Relaxed surfaces of Ti4As3 (I-43d)

Miller indices refer to the conventional cell with roughly a = 7.7 Å. A slab's termination, or an adsorbate's site, needn't be the most stable one. Unless it was free, the lattice is the bulk crystal's, which may come from another functional.

A (100) slab with As2Ti2 beyond the crystal's formula (As17Ti22), relaxed in r2SCAN:
39
Lattice="7.6623 0 0 0 7.6623 0 0 0 25.4282" pbc="T T F"
As 6.757 4.086 7.743
As 1.002 7.367 7.743
Ti 0.049 1.895 8.27
Ti 1.385 5.073 8.671
As 3.88 5.727 8.733
Ti 6.375 6.381 8.671
Ti 3.169 0.388 9.288
Ti 4.591 3.403 9.288
As 5.718 1.044 9.651
As 2.042 2.747 9.651
Ti 0.644 0.53 10.487
Ti 7.116 3.262 10.487
As 0.049 5.727 10.837
Ti 2.518 5.128 11.197
Ti 5.242 6.326 11.197
As 4.81 3.822 11.75
As 2.95 7.632 11.75
Ti 5.24 1.312 12.295
Ti 2.52 2.48 12.295
As 0.049 1.896 12.713
Ti 7.127 4.367 13.132
Ti 0.633 7.088 13.132
As 1.975 4.798 13.676
As 5.785 6.657 13.676
Ti 4.48 4.365 14.229
Ti 3.281 7.089 14.229
As 3.88 1.896 14.589
Ti 6.345 1.3 14.939
Ti 1.415 2.491 14.939
As 6.86 3.889 15.775
As 0.901 7.565 15.775
Ti 1.557 5.016 16.138
Ti 6.204 6.438 16.138
As 3.88 5.727 16.693
Ti 3.227 0.56 16.755
Ti 4.534 3.232 16.755
Ti 0.049 1.896 17.156
As 5.522 0.941 17.682
As 2.24 2.85 17.683

A (100) slab with As3Ti2 beyond the crystal's formula (As36Ti46), relaxed in r2SCAN:
82
Lattice="7.6623 0 0 0 15.3246 0 0 0 27.3438" pbc="T T F"
As 4.122 0.987 7.756
As 7.398 14.363 7.757
Ti 1.929 0.01 8.246
Ti 6.385 1.357 8.679
Ti 5.134 13.982 8.674
As 5.88 3.952 8.846
As 5.641 11.385 8.825
Ti 3.528 3.177 9.281
Ti 0.336 12.162 9.282
Ti 0.555 4.303 9.582
As 2.67 5.761 9.575
As 1.195 9.576 9.571
Ti 3.309 11.033 9.593
As 1.133 1.926 9.68
As 2.722 13.41 9.672
Ti 3.308 0.602 10.482
Ti 0.583 7.173 10.537
Ti 3.288 8.161 10.543
Ti 0.542 14.726 10.487
As 5.76 7.659 10.679
As 5.763 0.01 10.819
Ti 6.357 10.073 11.033
Ti 5.17 5.249 11.074
Ti 6.356 2.484 11.227
Ti 5.164 12.86 11.178
As 3.858 2.928 11.741
As 7.651 12.402 11.745
As 7.648 4.821 11.853
As 3.887 10.496 11.86
Ti 1.323 10.13 12.242
Ti 1.358 2.485 12.322
Ti 2.542 5.2 12.252
Ti 2.488 12.844 12.318
As 1.916 0.005 12.717
As 1.943 7.663 12.735
Ti 4.421 0.595 13.045
Ti 7.115 7.129 13.074
Ti 4.43 8.199 13.123
Ti 7.08 14.732 13.096
As 6.715 9.596 13.618
As 6.715 1.897 13.726
As 4.834 5.747 13.672
As 4.767 13.409 13.672
Ti 4.43 3.295 14.221
Ti 7.08 12.087 14.248
Ti 7.115 4.364 14.27
Ti 4.421 10.898 14.298
As 1.943 3.831 14.609
As 1.916 11.488 14.627
Ti 1.358 9.008 15.022
Ti 2.488 13.974 15.026
Ti 1.323 1.363 15.101
Ti 2.542 6.293 15.092
As 3.887 0.998 15.483
As 7.648 6.673 15.491
As 3.858 8.566 15.603
As 7.651 14.416 15.599
Ti 6.356 9.01 16.117
Ti 5.164 13.958 16.166
Ti 6.357 1.42 16.311
Ti 5.17 6.245 16.269
As 5.763 11.483 16.525
As 5.76 3.835 16.665
Ti 3.288 3.333 16.8
Ti 0.583 4.32 16.807
Ti 3.308 10.891 16.861
Ti 0.542 12.092 16.857
As 1.133 9.567 17.664
As 2.722 13.408 17.671
Ti 3.309 0.461 17.75
As 1.195 1.918 17.773
As 2.67 5.732 17.769
Ti 0.555 7.19 17.762
Ti 3.528 8.316 18.063
Ti 0.336 14.656 18.062
As 5.641 0.109 18.519
As 5.88 7.541 18.498
Ti 6.385 10.136 18.665
Ti 5.134 12.836 18.67
Ti 1.929 11.483 19.098
As 4.122 10.507 19.588
As 7.398 12.455 19.587

A (100) slab with As4Ti2 beyond the crystal's formula (As40Ti50), relaxed in r2SCAN:
90
Lattice="7.6623 0 0 0 15.3246 0 0 0 27.3438" pbc="T T F"
As 0.967 9.278 7.742
As 2.805 13.709 7.741
As 0.892 1.812 7.956
As 2.88 5.851 7.956
Ti 1.886 11.493 8.277
Ti 3.127 0.716 8.667
Ti 0.645 6.946 8.667
Ti 3.268 8.244 8.656
Ti 0.503 14.743 8.655
As 5.785 7.666 8.763
As 5.649 15.321 8.763
Ti 6.37 2.311 9.277
Ti 5.064 5.352 9.277
Ti 6.448 10.008 9.293
Ti 4.985 12.98 9.292
As 3.842 2.996 9.683
As 7.593 4.666 9.683
As 3.874 10.62 9.651
As 7.559 12.367 9.651
Ti 1.35 2.487 10.464
Ti 2.422 5.175 10.464
Ti 1.294 10.124 10.49
Ti 2.478 12.863 10.49
As 1.866 0.009 10.835
As 1.906 7.653 10.835
Ti 4.344 0.608 11.211
Ti 7.091 7.054 11.211
Ti 4.389 8.246 11.197
Ti 7.045 14.741 11.197
As 6.664 1.919 11.741
As 4.77 5.743 11.741
As 6.653 9.568 11.754
As 4.781 13.419 11.754
Ti 4.356 3.254 12.305
Ti 7.078 4.408 12.305
Ti 4.356 10.907 12.303
Ti 7.078 12.08 12.302
As 1.886 3.831 12.718
As 1.886 11.493 12.713
Ti 1.298 1.341 13.125
Ti 2.474 6.322 13.125
Ti 1.302 9.003 13.11
Ti 2.47 13.983 13.109
As 3.801 0.971 13.672
As 7.633 6.691 13.672
As 3.802 8.626 13.672
As 7.633 14.361 13.672
Ti 6.305 1.341 14.219
Ti 5.129 6.321 14.219
Ti 6.301 9.004 14.235
Ti 5.133 13.984 14.234
As 5.717 3.831 14.626
As 5.717 11.494 14.631
Ti 3.247 3.255 15.039
Ti 0.525 4.408 15.039
Ti 3.247 10.907 15.041
Ti 0.525 12.08 15.041
As 0.939 1.919 15.603
As 2.833 5.743 15.603
As 0.95 9.568 15.59
As 2.822 13.419 15.59
Ti 3.26 0.609 16.133
Ti 0.513 7.054 16.133
Ti 3.214 8.246 16.147
Ti 0.558 14.741 16.147
As 5.737 0.01 16.509
As 5.697 7.653 16.509
Ti 6.253 2.488 16.88
Ti 5.181 5.175 16.88
Ti 6.309 10.124 16.853
Ti 5.125 12.863 16.854
As 3.761 2.996 17.661
As 0.01 4.666 17.661
As 3.728 10.62 17.693
As 0.043 12.367 17.693
Ti 1.233 2.31 18.067
Ti 2.539 5.352 18.067
Ti 1.154 10.007 18.052
Ti 2.617 12.979 18.051
As 1.818 7.666 18.581
As 1.954 15.321 18.581
Ti 4.476 0.717 18.677
Ti 6.958 6.946 18.677
Ti 4.335 8.244 18.688
Ti 7.1 14.743 18.688
Ti 5.717 11.494 19.067
As 6.711 1.812 19.388
As 4.723 5.851 19.388
As 6.636 9.278 19.602
As 4.798 13.709 19.602

A (100) slab with As3 beyond the crystal's formula (As36Ti44), relaxed in r2SCAN:
80
Lattice="7.6623 0 0 0 15.3246 0 0 0 26.1935" pbc="T T F"
As 3.665 10.576 7.384
As 0.17 12.437 7.387
Ti 1.287 10.194 8.1
Ti 2.544 12.81 8.118
As 1.739 7.57 8.247
As 2.089 0.104 8.291
Ti 4.069 8.379 8.643
Ti 7.422 14.618 8.67
Ti 4.423 0.387 9.033
As 6.495 1.9 9.009
As 4.996 5.758 8.98
Ti 7.066 7.28 9.006
As 6.509 9.65 9.084
As 4.984 13.347 9.112
Ti 4.413 3.349 9.942
Ti 7.092 4.316 9.94
Ti 4.354 10.949 9.922
Ti 7.136 12.048 9.925
As 1.915 3.819 10.108
As 1.917 11.497 10.294
Ti 2.508 6.238 10.444
Ti 1.324 1.407 10.503
Ti 1.306 9.012 10.638
Ti 2.529 13.972 10.689
As 3.811 8.598 11.138
As 0.031 6.661 11.243
As 0.016 14.393 11.17
As 3.809 0.982 11.279
Ti 5.136 6.305 11.644
Ti 6.372 1.355 11.685
Ti 6.3 9.022 11.721
Ti 5.175 13.969 11.761
As 5.761 3.83 12.143
As 5.73 11.497 12.179
Ti 3.271 3.296 12.486
Ti 0.584 4.371 12.521
Ti 0.568 12.084 12.519
Ti 3.236 10.904 12.553
As 2.868 5.767 13.009
As 0.991 1.916 13.097
As 0.922 9.578 13.097
As 2.868 13.389 13.185
Ti 3.236 8.252 13.641
Ti 3.271 0.536 13.707
Ti 0.568 7.072 13.675
Ti 0.584 14.785 13.672
As 5.73 7.659 14.014
As 5.761 0.001 14.05
Ti 5.175 5.187 14.433
Ti 6.372 2.476 14.509
Ti 6.3 10.134 14.472
Ti 5.136 12.851 14.549
As 3.809 2.85 14.914
As 0.016 4.763 15.023
As 0.031 12.495 14.951
As 3.811 10.558 15.055
Ti 2.529 5.183 15.505
Ti 1.306 10.144 15.555
Ti 1.324 2.424 15.691
Ti 2.508 12.918 15.749
As 1.917 7.659 15.899
As 1.915 0.012 16.086
Ti 4.413 0.482 16.251
Ti 7.136 7.108 16.269
Ti 4.354 8.207 16.272
Ti 7.092 14.84 16.253
As 4.984 5.809 17.082
As 6.509 9.505 17.109
As 6.495 1.931 17.184
Ti 4.423 3.444 17.16
Ti 7.066 11.876 17.187
As 4.996 13.397 17.214
Ti 7.422 4.537 17.523
Ti 4.069 10.777 17.55
As 2.089 3.728 17.903
As 1.739 11.586 17.946
Ti 2.544 6.346 18.076
Ti 1.287 8.962 18.093
As 0.17 6.718 18.807
As 3.665 8.58 18.809

A (100) slab with As4Ti2 beyond the crystal's formula (As19Ti22), relaxed in r2SCAN:
41
Lattice="7.6623 0 0 0 7.6623 0 0 0 28.1091" pbc="T T F"
As 6.557 6.596 8.803
As 2.884 0.236 9.098
As 4.823 3.476 9.069
Ti 4.159 5.801 9.479
Ti 5.317 1.148 9.918
Ti 2.573 2.544 9.984
As 0.071 2.093 10.227
Ti 6.983 4.494 10.469
Ti 0.677 7.347 10.51
As 1.958 4.967 10.958
As 5.806 6.708 11.321
Ti 4.462 4.448 11.797
Ti 3.269 7.176 11.775
As 3.938 1.933 12.109
Ti 6.42 1.336 12.541
Ti 1.476 2.557 12.55
As 6.82 3.874 13.015
As 1.01 0.044 13.084
Ti 1.471 5.189 13.642
Ti 6.42 6.334 13.767
As 3.907 5.817 14.051
Ti 4.451 3.319 14.308
Ti 3.304 0.596 14.478
As 5.816 1.053 15.044
As 1.987 2.896 15.073
Ti 7.112 3.324 15.544
Ti 0.672 0.609 15.573
As 0.08 5.778 15.998
Ti 2.562 5.214 16.288
Ti 5.29 6.41 16.338
As 4.813 3.889 16.785
As 3.078 0.086 17.145
Ti 5.449 1.361 17.615
Ti 2.595 2.734 17.643
As 0.198 1.981 17.888
Ti 0.677 7.134 18.12
Ti 6.935 4.391 18.184
Ti 3.924 5.568 18.625
As 1.598 4.892 19.042
As 6.027 6.826 19.012
As 4.71 3.167 19.306

A (100) slab with As6Ti2 beyond the crystal's formula (As42Ti50), relaxed in r2SCAN:
92
Lattice="7.6623 0 0 0 15.3246 0 0 0 28.1091" pbc="T T F"
As 0.782 0.765 7.864
As 5.324 14.339 8.113
As 2.066 12.387 8.159
As 2.094 4.823 8.31
As 5.612 6.673 8.335
Ti 7.65 13.685 8.522
Ti 4.506 4.456 9.037
Ti 3.19 7.053 9.04
Ti 4.39 12.078 9.03
Ti 3.006 14.826 8.956
As 3.792 9.566 9.13
As 3.978 1.932 9.258
Ti 1.592 2.607 9.492
Ti 6.368 1.239 9.588
Ti 6.122 8.845 9.628
Ti 1.447 10.167 9.733
As 6.784 11.451 9.985
As 6.855 3.796 10.084
As 0.833 7.675 10.055
As 0.91 0.009 10.358
Ti 1.363 5.203 10.841
Ti 1.364 12.779 10.813
Ti 6.313 6.271 10.857
Ti 6.294 13.985 10.853
As 3.835 5.747 11.229
As 3.799 13.441 11.165
Ti 4.42 10.957 11.542
Ti 3.195 0.596 11.557
Ti 4.43 3.281 11.605
Ti 3.225 8.219 11.597
As 5.722 0.99 12.107
As 1.908 2.876 12.106
As 5.734 8.622 12.108
As 1.919 10.502 12.146
Ti 7.057 10.926 12.631
Ti 7.073 3.301 12.711
Ti 0.573 8.215 12.671
Ti 0.516 0.598 12.804
As 7.661 5.754 13.117
As 0.006 13.38 13.062
Ti 2.484 5.162 13.499
Ti 5.17 6.322 13.503
Ti 2.497 12.818 13.481
Ti 5.204 14.001 13.457
As 4.794 11.499 14.019
As 2.875 0 14.055
As 4.794 3.825 14.09
As 2.864 7.662 14.055
Ti 2.497 2.507 14.628
Ti 5.17 9.003 14.606
Ti 2.484 10.162 14.61
Ti 5.204 1.324 14.652
As 0.006 1.945 15.047
As 7.661 9.57 14.993
Ti 0.516 14.727 15.306
Ti 0.573 7.11 15.438
Ti 7.073 12.023 15.398
Ti 7.057 4.399 15.478
As 1.919 4.822 15.963
As 5.734 6.702 16.001
As 1.908 12.449 16.003
As 5.722 14.335 16.002
Ti 3.225 7.106 16.512
Ti 4.43 12.044 16.504
Ti 4.42 4.367 16.567
Ti 3.195 14.729 16.552
As 3.799 1.884 16.944
As 3.835 9.578 16.88
Ti 6.294 1.34 17.256
Ti 1.364 2.545 17.296
Ti 6.313 9.053 17.252
Ti 1.363 10.122 17.268
As 0.91 15.316 17.751
As 6.855 11.529 18.025
As 6.784 3.874 18.124
As 0.833 7.65 18.054
Ti 1.447 5.158 18.376
Ti 6.122 6.48 18.481
Ti 6.368 14.085 18.521
Ti 1.592 12.717 18.617
As 3.978 13.393 18.851
As 3.792 5.759 18.979
Ti 4.39 3.246 19.079
Ti 3.19 8.272 19.069
Ti 4.506 10.869 19.072
Ti 3.006 0.499 19.154
Ti 7.65 1.639 19.587
As 5.612 8.652 19.774
As 2.094 10.501 19.799
As 2.066 2.938 19.95
As 5.324 0.986 19.996
As 0.782 14.56 20.245

A (100) slab with As3 beyond the crystal's formula (As42Ti52), relaxed in r2SCAN:
94
Lattice="7.6623 0 0 0 15.3246 0 0 0 28.1091" pbc="T T F"
As 1.916 0 7.368
As 6.292 2.015 8.029
As 5.201 13.31 8.029
Ti 4.284 0.343 8.064
Ti 7.209 14.981 8.064
As 4.702 5.632 8.326
As 6.792 9.693 8.326
Ti 6.854 4.453 9.003
Ti 4.639 10.872 9.003
Ti 4.194 3.246 9.084
As 1.711 3.872 9.125
As 2.12 11.453 9.125
Ti 7.299 12.079 9.084
Ti 1.362 1.441 9.555
Ti 2.47 13.884 9.555
Ti 2.566 6.157 9.659
Ti 1.265 9.168 9.659
As 0.009 6.793 10.041
As 3.822 8.532 10.041
As 3.755 0.956 10.342
As 0.076 14.368 10.342
Ti 6.327 1.311 10.681
Ti 5.167 14.013 10.681
Ti 5.208 6.291 10.832
Ti 6.285 9.034 10.832
As 5.686 3.785 11.213
As 5.808 11.54 11.213
Ti 3.172 3.28 11.624
Ti 0.483 4.43 11.575
Ti 3.348 10.895 11.575
Ti 0.659 12.045 11.624
As 0.934 1.929 12.089
As 2.848 5.771 12.126
As 0.983 9.554 12.126
As 2.897 13.396 12.089
Ti 0.539 7.077 12.669
Ti 3.292 8.248 12.669
Ti 3.238 0.543 12.793
Ti 0.593 14.782 12.793
As 5.747 0 13.03
As 5.747 7.662 13.102
Ti 6.35 2.446 13.492
Ti 5.169 5.152 13.502
Ti 6.325 10.172 13.502
Ti 5.143 12.879 13.492
As 3.831 2.856 14.055
As 0 4.782 14.055
As 3.831 10.542 14.055
As 0 12.469 14.055
Ti 1.312 2.446 14.617
Ti 2.494 5.152 14.607
Ti 1.337 10.172 14.607
Ti 2.519 12.879 14.617
As 1.916 7.662 15.007
As 1.916 0 15.08
Ti 4.424 0.543 15.316
Ti 7.069 14.782 15.316
Ti 7.123 7.077 15.44
Ti 4.37 8.248 15.44
As 6.728 1.929 16.02
As 4.814 5.771 15.983
As 6.679 9.554 15.983
As 4.765 13.396 16.02
Ti 4.49 3.28 16.485
Ti 7.18 4.43 16.534
Ti 4.314 10.895 16.534
Ti 7.004 12.045 16.485
As 1.977 3.785 16.896
As 1.855 11.54 16.896
Ti 2.454 6.291 17.277
Ti 1.377 9.034 17.277
Ti 1.336 1.311 17.428
Ti 2.496 14.013 17.428
As 3.908 0.956 17.767
As 7.586 14.368 17.767
As 7.654 6.793 18.068
As 3.84 8.532 18.068
Ti 5.097 6.157 18.451
Ti 6.397 9.168 18.451
Ti 6.301 1.441 18.554
Ti 5.193 13.884 18.554
Ti 3.468 3.246 19.025
As 5.951 3.872 18.984
As 5.542 11.453 18.984
Ti 0.363 12.079 19.025
Ti 0.808 4.453 19.106
Ti 3.023 10.872 19.106
As 2.96 5.632 19.783
As 0.871 9.693 19.783
Ti 3.378 0.343 20.046
Ti 0.453 14.981 20.046
As 1.37 2.015 20.08
As 2.461 13.31 20.08
As 5.747 0 20.741

A (100) slab with As5Ti2 beyond the crystal's formula (As44Ti54), relaxed in r2SCAN:
98
Lattice="7.6623 0 0 0 15.3246 0 0 0 28.1091" pbc="T T F"
As 1.961 7.665 7.367
As 0.738 14.513 7.864
As 5.171 5.707 8.049
Ti 4.33 8.079 8.043
As 6.405 9.696 8.039
As 6.723 2.275 8.089
Ti 7.244 7.318 8.058
As 4.732 13.201 8.149
Ti 5.983 15.302 8.52
Ti 4.562 3.327 9.006
Ti 7.09 12.206 8.962
As 2.067 3.741 9.114
Ti 7.303 4.496 9.061
Ti 4.323 10.917 9.06
As 1.864 11.441 9.234
Ti 1.2 1.351 9.5
Ti 2.547 6.174 9.523
Ti 1.424 9.041 9.584
Ti 2.567 13.823 9.57
As 3.863 0.879 9.997
As 0.141 6.719 10.343
As 3.831 8.597 10.343
As 0.003 14.402 10.322
Ti 5.227 6.346 10.688
Ti 6.387 8.979 10.697
Ti 6.371 1.384 10.836
Ti 5.162 13.92 10.824
As 5.844 3.892 11.19
As 5.777 11.455 11.177
Ti 3.392 3.228 11.521
Ti 0.674 4.403 11.618
Ti 3.265 10.94 11.612
Ti 0.569 12.1 11.558
As 1.074 1.911 12.055
As 2.941 5.729 12.082
As 0.992 9.591 12.114
As 2.868 13.422 12.134
Ti 3.361 0.583 12.637
Ti 0.637 7.119 12.794
Ti 3.295 8.205 12.786
Ti 0.635 14.783 12.781
As 5.801 7.666 13.036
As 5.806 15.317 13.079
Ti 6.378 2.488 13.447
Ti 5.211 5.217 13.472
Ti 6.399 10.114 13.488
Ti 5.207 12.833 13.499
As 3.88 2.879 14.033
As 0.055 4.793 14.054
As 3.886 10.531 14.055
As 0.048 12.446 14.076
Ti 1.375 2.491 14.61
Ti 2.567 5.211 14.621
Ti 1.38 10.108 14.637
Ti 2.547 12.837 14.662
As 1.975 0.008 15.03
As 1.97 7.659 15.073
Ti 4.466 0.541 15.328
Ti 7.126 7.119 15.323
Ti 4.468 8.205 15.315
Ti 7.192 14.741 15.472
As 6.699 1.903 15.975
As 4.823 5.734 15.995
As 6.772 9.596 16.027
As 4.905 13.414 16.054
Ti 7.096 4.385 16.497
Ti 4.505 10.922 16.491
Ti 4.4 3.225 16.551
Ti 7.223 12.096 16.588
As 1.946 3.87 16.932
As 2.013 11.433 16.919
Ti 1.33 1.405 17.285
Ti 2.54 13.94 17.273
Ti 2.556 6.346 17.412
Ti 1.396 8.979 17.421
As 3.834 0.922 17.787
As 0 6.728 17.766
As 3.972 8.605 17.766
As 0.032 14.446 18.112
Ti 6.398 1.502 18.539
Ti 5.255 6.284 18.525
Ti 6.378 9.15 18.586
Ti 5.031 13.973 18.609
As 5.695 3.883 18.875
Ti 0.492 4.408 19.049
Ti 3.472 10.829 19.048
As 5.898 11.584 18.995
Ti 3.259 3.118 19.147
Ti 0.731 11.997 19.103
Ti 2.151 0.023 19.589
As 0.901 2.124 19.96
As 2.892 13.05 20.02
As 2.574 5.628 20.07
Ti 0.499 7.245 20.066
Ti 3.413 8.007 20.052
As 1.34 9.618 20.06
As 4.569 0.811 20.245
As 5.793 7.66 20.742

A (100) slab with As beyond the crystal's formula (As19Ti24), relaxed in r2SCAN:
43
Lattice="7.6623 0 0 0 7.6623 0 0 0 26.1935" pbc="T T F"
As 3.831 1.916 7.326
Ti 6.206 1.499 8.036
Ti 1.457 2.332 8.036
As 7.008 3.899 8.04
As 0.654 7.595 8.04
Ti 1.367 5.245 9.039
Ti 6.296 6.249 9.039
As 3.831 5.747 9.129
Ti 3.257 0.472 9.48
Ti 4.406 3.359 9.48
As 5.683 0.938 10.328
As 1.979 2.893 10.328
Ti 0.587 0.595 10.675
Ti 7.076 3.237 10.675
As 0 5.747 11.181
Ti 2.492 5.181 11.658
Ti 5.17 6.313 11.658
As 2.877 0.027 12.056
As 4.785 3.804 12.056
Ti 5.208 1.35 12.811
Ti 2.454 2.481 12.811
As 0 1.916 13.097
Ti 7.097 4.37 13.382
Ti 0.565 7.124 13.382
As 1.888 4.793 14.137
As 5.774 6.701 14.137
Ti 4.397 4.408 14.535
Ti 3.265 7.086 14.535
As 3.831 1.916 15.012
Ti 6.341 1.329 15.519
Ti 1.321 2.502 15.519
As 6.685 3.895 15.865
As 0.977 7.598 15.865
Ti 1.443 5.172 16.713
Ti 6.219 6.321 16.713
As 3.831 5.747 17.064
Ti 3.329 0.549 17.154
Ti 4.333 3.282 17.154
Ti 0.417 0.459 18.157
As 5.679 1.261 18.153
As 1.983 2.57 18.153
Ti 7.246 3.372 18.157
As 0 5.747 18.868

A (100) slab with As2 beyond the crystal's formula (As20Ti24), relaxed in r2SCAN:
44
Lattice="7.6623 0 0 0 7.6623 0 0 0 26.1935" pbc="T T F"
As 6.709 3.978 7.386
As 0.954 7.515 7.386
Ti 1.291 5.081 8.083
Ti 6.371 6.413 8.083
As 3.831 5.747 8.177
Ti 3.151 0.411 8.696
Ti 4.511 3.42 8.696
As 5.699 1.068 9.107
As 1.963 2.763 9.107
Ti 0.537 0.57 9.888
Ti 7.125 3.261 9.888
As 0 5.747 10.271
Ti 2.485 5.141 10.635
Ti 5.177 6.352 10.635
As 2.873 -0.001 11.162
As 4.789 3.832 11.162
Ti 5.187 1.331 11.728
Ti 2.475 2.5 11.728
As 0 1.916 12.141
Ti 7.073 4.409 12.549
Ti 0.589 7.085 12.549
As 1.916 4.779 13.097
As 5.747 6.714 13.097
Ti 4.421 4.409 13.644
Ti 3.242 7.085 13.644
As 3.831 1.916 14.053
Ti 6.306 1.331 14.465
Ti 1.356 2.5 14.465
As 0.958 -0.001 15.031
As 6.704 3.832 15.031
Ti 1.346 5.141 15.558
Ti 6.316 6.352 15.558
As 3.831 5.747 15.922
Ti 3.294 0.57 16.305
Ti 4.369 3.261 16.305
As 5.795 1.068 17.087
As 1.868 2.763 17.087
Ti 0.68 0.411 17.498
Ti 6.982 3.42 17.498
As 0 5.747 18.016
Ti 2.54 5.081 18.11
Ti 5.122 6.413 18.11
As 4.785 3.978 18.807
As 2.878 7.515 18.807

A (100) slab with As6Ti2 beyond the crystal's formula (As36Ti42), relaxed in r2SCAN:
78
Lattice="7.6623 0 0 0 15.3246 0 0 0 26.1935" pbc="T T F"
As 5.869 0.941 7.423
As 1.73 2.817 7.408
Ti 0.599 0.552 8.13
Ti 7.005 3.194 8.098
As 7.476 5.823 8.234
As 0.156 13.427 8.472
Ti 2.145 5.026 8.641
Ti 5.337 14.081 8.727
Ti 5.142 6.119 8.999
As 3.099 7.678 8.983
As 4.571 3.748 9.085
As 4.763 11.516 9.125
As 2.974 15.288 9.195
Ti 5.158 1.361 9.942
Ti 2.416 2.414 9.94
Ti 5.227 9.143 9.931
Ti 2.574 10.121 9.955
As 0.074 9.593 10.153
As 7.622 1.899 10.306
Ti 0.607 7.148 10.421
Ti 7.142 12.011 10.463
Ti 7.038 4.384 10.631
Ti 0.605 14.775 10.736
As 1.884 4.792 11.132
As 1.979 12.473 11.125
As 5.795 6.747 11.219
As 5.745 14.356 11.198
Ti 3.236 7.078 11.631
Ti 4.38 4.392 11.713
Ti 4.452 12.038 11.738
Ti 3.266 14.791 11.795
As 3.869 9.562 12.135
As 3.79 1.93 12.205
Ti 6.275 1.325 12.537
Ti 6.369 9.046 12.519
Ti 1.408 10.161 12.538
Ti 1.286 2.492 12.551
As 0.972 7.66 12.978
As 6.654 3.831 13.097
As 6.762 11.493 13.097
As 0.972 0.002 13.216
Ti 1.286 5.17 13.643
Ti 6.275 6.337 13.656
Ti 1.408 12.826 13.656
Ti 6.369 13.941 13.674
As 3.79 5.733 13.989
As 3.869 13.425 14.059
Ti 3.266 8.196 14.398
Ti 4.38 3.27 14.481
Ti 4.452 10.949 14.455
Ti 3.236 0.584 14.562
As 5.795 0.915 14.974
As 5.745 8.631 14.995
As 1.884 2.87 15.061
As 1.979 10.514 15.068
Ti 0.605 8.212 15.458
Ti 7.038 3.278 15.562
Ti 7.142 10.976 15.73
Ti 0.607 0.515 15.772
As 7.622 5.763 15.887
As 0.074 13.394 16.04
Ti 2.574 12.866 16.238
Ti 2.416 5.249 16.253
Ti 5.158 6.302 16.251
Ti 5.227 13.844 16.263
As 2.974 7.699 16.999
As 4.571 3.914 17.109
As 4.763 11.471 17.069
Ti 5.142 1.543 17.195
As 3.099 15.309 17.21
Ti 5.337 8.906 17.466
Ti 2.145 2.636 17.553
As 0.156 9.56 17.722
As 7.476 1.84 17.959
Ti 7.005 4.468 18.096
Ti 0.599 7.111 18.063
As 1.73 4.845 18.786
As 5.869 6.721 18.771

A (100) slab with As8Ti2 beyond the crystal's formula (As44Ti50), relaxed in r2SCAN:
94
Lattice="7.6623 0 0 0 15.3246 0 0 0 30.0246" pbc="T T F"
As 2.034 0.828 7.917
As 7.5 1.719 8.178
Ti 0.378 14.531 9.072
As 2.14 4.853 9.206
As 1.981 12.549 9.173
As 5.566 14.288 9.161
As 5.649 6.705 9.304
Ti 3.238 14.843 9.937
Ti 1.517 2.524 9.988
Ti 4.562 4.494 9.99
Ti 3.221 7.067 10.004
Ti 4.353 12.073 9.998
As 3.802 9.577 10.09
As 3.956 2.017 10.32
Ti 6.313 1.323 10.528
Ti 6.155 8.893 10.63
Ti 1.46 10.188 10.682
As 0.856 7.667 11.014
As 6.782 11.432 10.984
As 6.89 3.801 11.08
As 0.969 0.104 11.277
Ti 1.37 12.82 11.749
Ti 6.357 13.923 11.735
Ti 1.394 5.168 11.75
Ti 6.335 6.257 11.808
As 3.857 5.735 12.18
As 3.843 13.455 12.159
Ti 3.23 8.224 12.548
Ti 4.405 10.947 12.5
Ti 3.313 0.644 12.56
Ti 4.499 3.271 12.638
As 1.932 2.875 13.002
As 5.819 0.958 13.068
As 5.744 8.604 13.081
As 1.925 10.523 13.1
Ti 0.591 8.218 13.628
Ti 7.081 10.901 13.599
Ti 0.599 0.574 13.748
Ti 7.132 3.306 13.724
As 0.041 13.37 14.013
As 0.027 5.762 14.068
Ti 2.499 5.145 14.449
Ti 5.183 6.326 14.45
Ti 2.524 12.834 14.476
Ti 5.24 13.992 14.458
As 2.923 0 15.012
As 2.875 7.662 15.012
As 4.831 11.485 14.954
As 4.831 3.84 15.071
Ti 2.524 2.491 15.549
Ti 5.24 1.333 15.567
Ti 5.183 8.999 15.575
Ti 2.499 10.18 15.576
As 0.041 1.954 16.011
As 0.027 9.563 15.957
Ti 7.132 12.019 16.3
Ti 0.599 14.751 16.277
Ti 7.081 4.423 16.426
Ti 0.591 7.106 16.397
As 1.925 4.802 16.925
As 5.744 6.72 16.943
As 1.932 12.45 17.022
As 5.819 14.367 16.957
Ti 4.499 12.053 17.387
Ti 4.405 4.377 17.525
Ti 3.23 7.101 17.477
Ti 3.313 14.681 17.464
As 3.857 9.589 17.845
As 3.843 1.87 17.866
Ti 6.335 9.067 18.216
Ti 6.357 1.402 18.29
Ti 1.37 2.505 18.276
Ti 1.394 10.157 18.274
As 0.969 15.221 18.748
As 6.89 11.523 18.944
As 6.782 3.893 19.041
As 0.856 7.658 19.011
Ti 1.46 5.137 19.343
Ti 6.155 6.432 19.395
Ti 6.313 14.001 19.496
As 3.956 13.308 19.705
As 3.802 5.747 19.935
Ti 4.353 3.251 20.027
Ti 3.221 8.258 20.021
Ti 4.562 10.83 20.035
Ti 1.517 12.8 20.036
Ti 3.238 0.482 20.088
As 5.649 8.62 20.72
As 2.14 10.472 20.819
As 5.566 1.036 20.864
As 1.981 2.776 20.852
Ti 0.378 0.793 20.953
As 7.5 13.606 21.846
As 2.034 14.496 22.107
